Relaxed surfaces of K2Ti4O9 (C2/m)

Miller indices refer to the conventional cell with roughly a = 18.3 Å, b = 3.8 Å, c = 12.1 Å, beta = 106.7°. A slab's termination, or an adsorbate's site, needn't be the most stable one. Unless it was free, the lattice is the bulk crystal's, which may come from another functional.

A (001) slab (4 K, 18 O and 8 Ti atoms), relaxed in r2SCAN:
30
Lattice="3.772 0 0 -1.886 9.1724 0 0 0 26.4711" pbc="T T F"
O 1.886 6.516 7.772
K 0 4.532 8.151
O 0 0.167 8.872
O 1.886 2.393 8.87
Ti 1.886 0.73 9.223
Ti 1.886 7.297 9.243
O 0 7.689 9.732
O 1.886 5.501 10.271
O 1.886 0.831 11.111
K 0 2.855 11.219
O 1.886 7.867 11.626
Ti 0 8.31 11.809
Ti 1.886 5.816 11.997
O 0 6.234 12.301
O 1.886 4.11 12.815
O 0 8.532 13.656
O 1.886 6.408 14.17
Ti 0 6.826 14.474
Ti 1.886 4.332 14.662
O 0 4.775 14.845
K 0 0.614 15.252
O 1.886 2.639 15.36
O 0 7.141 16.2
O 1.886 4.953 16.739
Ti 1.886 2.74 17.248
Ti 0 5.345 17.228
O 1.886 1.077 17.601
O 0 3.302 17.599
K 1.886 8.11 18.32
O 0 6.126 18.699

A (001) slab with OH added as an adsorbate (1 H, 8 K, 37 O and 16 Ti atoms, net moment 1 μB), relaxed in r2SCAN with the first 42 atoms held:
62
Lattice="7.544 0 0 -1.886 9.1724 0 0 0 26.4711" pbc="T T F"
O 1.886 6.516 6.522
O 5.658 6.516 6.522
K 0 4.532 6.901
K 3.772 4.532 6.901
O 0 0.167 7.622
O 3.772 0.167 7.622
O 1.886 2.393 7.62
O 5.658 2.393 7.62
Ti 1.886 0.73 7.973
Ti 5.658 0.73 7.973
Ti 1.886 7.297 7.993
Ti 5.658 7.297 7.993
O 0 7.689 8.482
O 3.772 7.689 8.482
O 1.886 5.501 9.021
O 5.658 5.501 9.021
O 1.886 0.831 9.861
O 5.658 0.831 9.861
K 0 2.855 9.969
K 3.772 2.855 9.969
O 1.886 7.867 10.376
O 5.658 7.867 10.376
Ti 0 8.31 10.559
Ti 3.772 8.31 10.559
Ti 1.886 5.816 10.747
Ti 5.658 5.816 10.747
O 0 6.234 11.051
O 3.772 6.234 11.051
O 1.886 4.11 11.565
O 5.658 4.11 11.565
O 0 8.532 12.406
O 3.772 8.532 12.406
O 1.886 6.408 12.92
O 5.658 6.408 12.92
Ti 0 6.826 13.224
Ti 3.772 6.826 13.224
Ti 1.886 4.332 13.412
Ti 5.658 4.332 13.412
O 0 4.775 13.595
O 3.772 4.775 13.595
K 0 0.614 14.002
K 3.772 0.614 14.002
O 5.671 2.625 14.091
O 1.895 2.682 14.144
O -0.011 7.142 14.951
O 3.784 7.146 14.962
O 1.88 4.985 15.483
O 5.651 4.954 15.47
Ti 3.757 5.366 15.923
Ti 5.701 2.705 15.969
Ti -0.001 5.354 15.961
Ti 1.833 2.703 16.11
O 1.819 1.017 16.301
O 5.674 1.045 16.336
O -0.036 3.294 16.327
O 3.813 3.292 16.26
K 1.852 8.121 17.073
K 5.641 8.098 17.08
O -0.005 6.117 17.443
O 3.695 6.024 17.464
O 2.434 3.317 17.975
H 2.663 4.263 18.077

A (001) slab with OH added as an adsorbate (1 H, 8 K, 37 O and 16 Ti atoms, net moment 1 μB), relaxed in r2SCAN with the first 42 atoms held:
62
Lattice="7.544 0 0 -1.886 9.1724 0 0 0 26.4711" pbc="T T F"
O 1.886 6.516 6.522
O 5.658 6.516 6.522
K 0 4.532 6.901
K 3.772 4.532 6.901
O 0 0.167 7.622
O 3.772 0.167 7.622
O 1.886 2.393 7.62
O 5.658 2.393 7.62
Ti 1.886 0.73 7.973
Ti 5.658 0.73 7.973
Ti 1.886 7.297 7.993
Ti 5.658 7.297 7.993
O 0 7.689 8.482
O 3.772 7.689 8.482
O 1.886 5.501 9.021
O 5.658 5.501 9.021
O 1.886 0.831 9.861
O 5.658 0.831 9.861
K 0 2.855 9.969
K 3.772 2.855 9.969
O 1.886 7.867 10.376
O 5.658 7.867 10.376
Ti 0 8.31 10.559
Ti 3.772 8.31 10.559
Ti 1.886 5.816 10.747
Ti 5.658 5.816 10.747
O 0 6.234 11.051
O 3.772 6.234 11.051
O 1.886 4.11 11.565
O 5.658 4.11 11.565
O 0 8.532 12.406
O 3.772 8.532 12.406
O 1.886 6.408 12.92
O 5.658 6.408 12.92
Ti 0 6.826 13.224
Ti 3.772 6.826 13.224
Ti 1.886 4.332 13.412
Ti 5.658 4.332 13.412
O 0 4.775 13.595
O 3.772 4.775 13.595
K 0 0.614 14.002
K 3.772 0.614 14.002
O 1.887 2.631 14.117
O 5.657 2.643 14.112
O 0.007 7.141 14.949
O 3.765 7.138 14.948
O 1.888 4.935 15.489
O 5.656 4.96 15.487
Ti 1.887 2.8 15.98
Ti 5.657 2.75 16.004
Ti -0.008 5.362 15.978
Ti 3.781 5.369 15.982
O 0.005 3.314 16.344
O 3.767 3.319 16.349
O 1.888 1.117 16.386
O 5.657 1.096 16.359
K 1.871 8.131 17.233
K 5.674 8.137 17.249
O -0.002 6.097 17.463
O 3.775 6.117 17.465
O 1.893 0.408 18.538
H 1.901 1.341 18.792

A (001) slab (8 K, 36 O and 16 Ti atoms), relaxed in HSE06+D4 with the first 42 atoms held:
60
Lattice="7.544 0 0 -1.886 9.1724 0 0 0 26.4711" pbc="T T F"
O 1.886 6.516 6.522
O 5.658 6.516 6.522
K 0 4.532 6.901
K 3.772 4.532 6.901
O 0 0.167 7.622
O 3.772 0.167 7.622
O 1.886 2.393 7.62
O 5.658 2.393 7.62
Ti 1.886 0.73 7.973
Ti 5.658 0.73 7.973
Ti 1.886 7.297 7.993
Ti 5.658 7.297 7.993
O 0 7.689 8.482
O 3.772 7.689 8.482
O 1.886 5.501 9.021
O 5.658 5.501 9.021
O 1.886 0.831 9.861
O 5.658 0.831 9.861
K 0 2.855 9.969
K 3.772 2.855 9.969
O 1.886 7.867 10.376
O 5.658 7.867 10.376
Ti 0 8.31 10.559
Ti 3.772 8.31 10.559
Ti 1.886 5.816 10.747
Ti 5.658 5.816 10.747
O 0 6.234 11.051
O 3.772 6.234 11.051
O 1.886 4.11 11.565
O 5.658 4.11 11.565
O 0 8.532 12.406
O 3.772 8.532 12.406
O 1.886 6.408 12.92
O 5.658 6.408 12.92
Ti 0 6.826 13.224
Ti 3.772 6.826 13.224
Ti 1.886 4.332 13.412
Ti 5.658 4.332 13.412
O 0 4.775 13.595
O 3.772 4.775 13.595
K 0 0.614 14.002
K 3.772 0.614 14.002
O 1.886 2.652 14.102
O 5.658 2.652 14.102
O 0 7.131 14.932
O 3.772 7.131 14.932
O 1.886 4.944 15.467
O 5.658 4.944 15.467
Ti 0 5.333 15.949
Ti 3.772 5.333 15.949
Ti 1.886 2.754 15.98
Ti 5.658 2.754 15.98
O 1.886 1.11 16.35
O 5.658 1.11 16.35
O 0 3.313 16.322
O 3.772 3.313 16.322
K 1.886 8.103 17.079
K 5.658 8.103 17.079
O 0 6.109 17.409
O 3.772 6.109 17.409

A (001) slab with OH added as an adsorbate (1 H, 8 K, 37 O and 16 Ti atoms, net moment 1 μB), relaxed in HSE06+D4 with the first 42 atoms held:
62
Lattice="7.544 0 0 -1.886 9.1724 0 0 0 26.4711" pbc="T T F"
O 1.886 6.516 6.522
O 5.658 6.516 6.522
K 0 4.532 6.901
K 3.772 4.532 6.901
O 0 0.167 7.622
O 3.772 0.167 7.622
O 1.886 2.393 7.62
O 5.658 2.393 7.62
Ti 1.886 0.73 7.973
Ti 5.658 0.73 7.973
Ti 1.886 7.297 7.993
Ti 5.658 7.297 7.993
O 0 7.689 8.482
O 3.772 7.689 8.482
O 1.886 5.501 9.021
O 5.658 5.501 9.021
O 1.886 0.831 9.861
O 5.658 0.831 9.861
K 0 2.855 9.969
K 3.772 2.855 9.969
O 1.886 7.867 10.376
O 5.658 7.867 10.376
Ti 0 8.31 10.559
Ti 3.772 8.31 10.559
Ti 1.886 5.816 10.747
Ti 5.658 5.816 10.747
O 0 6.234 11.051
O 3.772 6.234 11.051
O 1.886 4.11 11.565
O 5.658 4.11 11.565
O 0 8.532 12.406
O 3.772 8.532 12.406
O 1.886 6.408 12.92
O 5.658 6.408 12.92
Ti 0 6.826 13.224
Ti 3.772 6.826 13.224
Ti 1.886 4.332 13.412
Ti 5.658 4.332 13.412
O 0 4.775 13.595
O 3.772 4.775 13.595
K 0 0.614 14.002
K 3.772 0.614 14.002
O 5.672 2.639 14.084
O 1.891 2.692 14.133
O -0.009 7.132 14.933
O 3.786 7.13 14.945
O 5.652 4.947 15.45
O 1.881 4.977 15.459
Ti -0.001 5.341 15.934
Ti 3.757 5.348 15.892
Ti 5.703 2.721 15.954
Ti 1.836 2.719 16.085
O 3.81 3.298 16.236
O 1.819 1.05 16.293
O 5.677 1.079 16.334
O -0.033 3.305 16.302
K 1.85 8.11 17.076
K 5.641 8.093 17.076
O 3.69 5.997 17.425
O -0.007 6.103 17.402
O 2.47 3.343 17.946
H 2.711 4.286 18.045
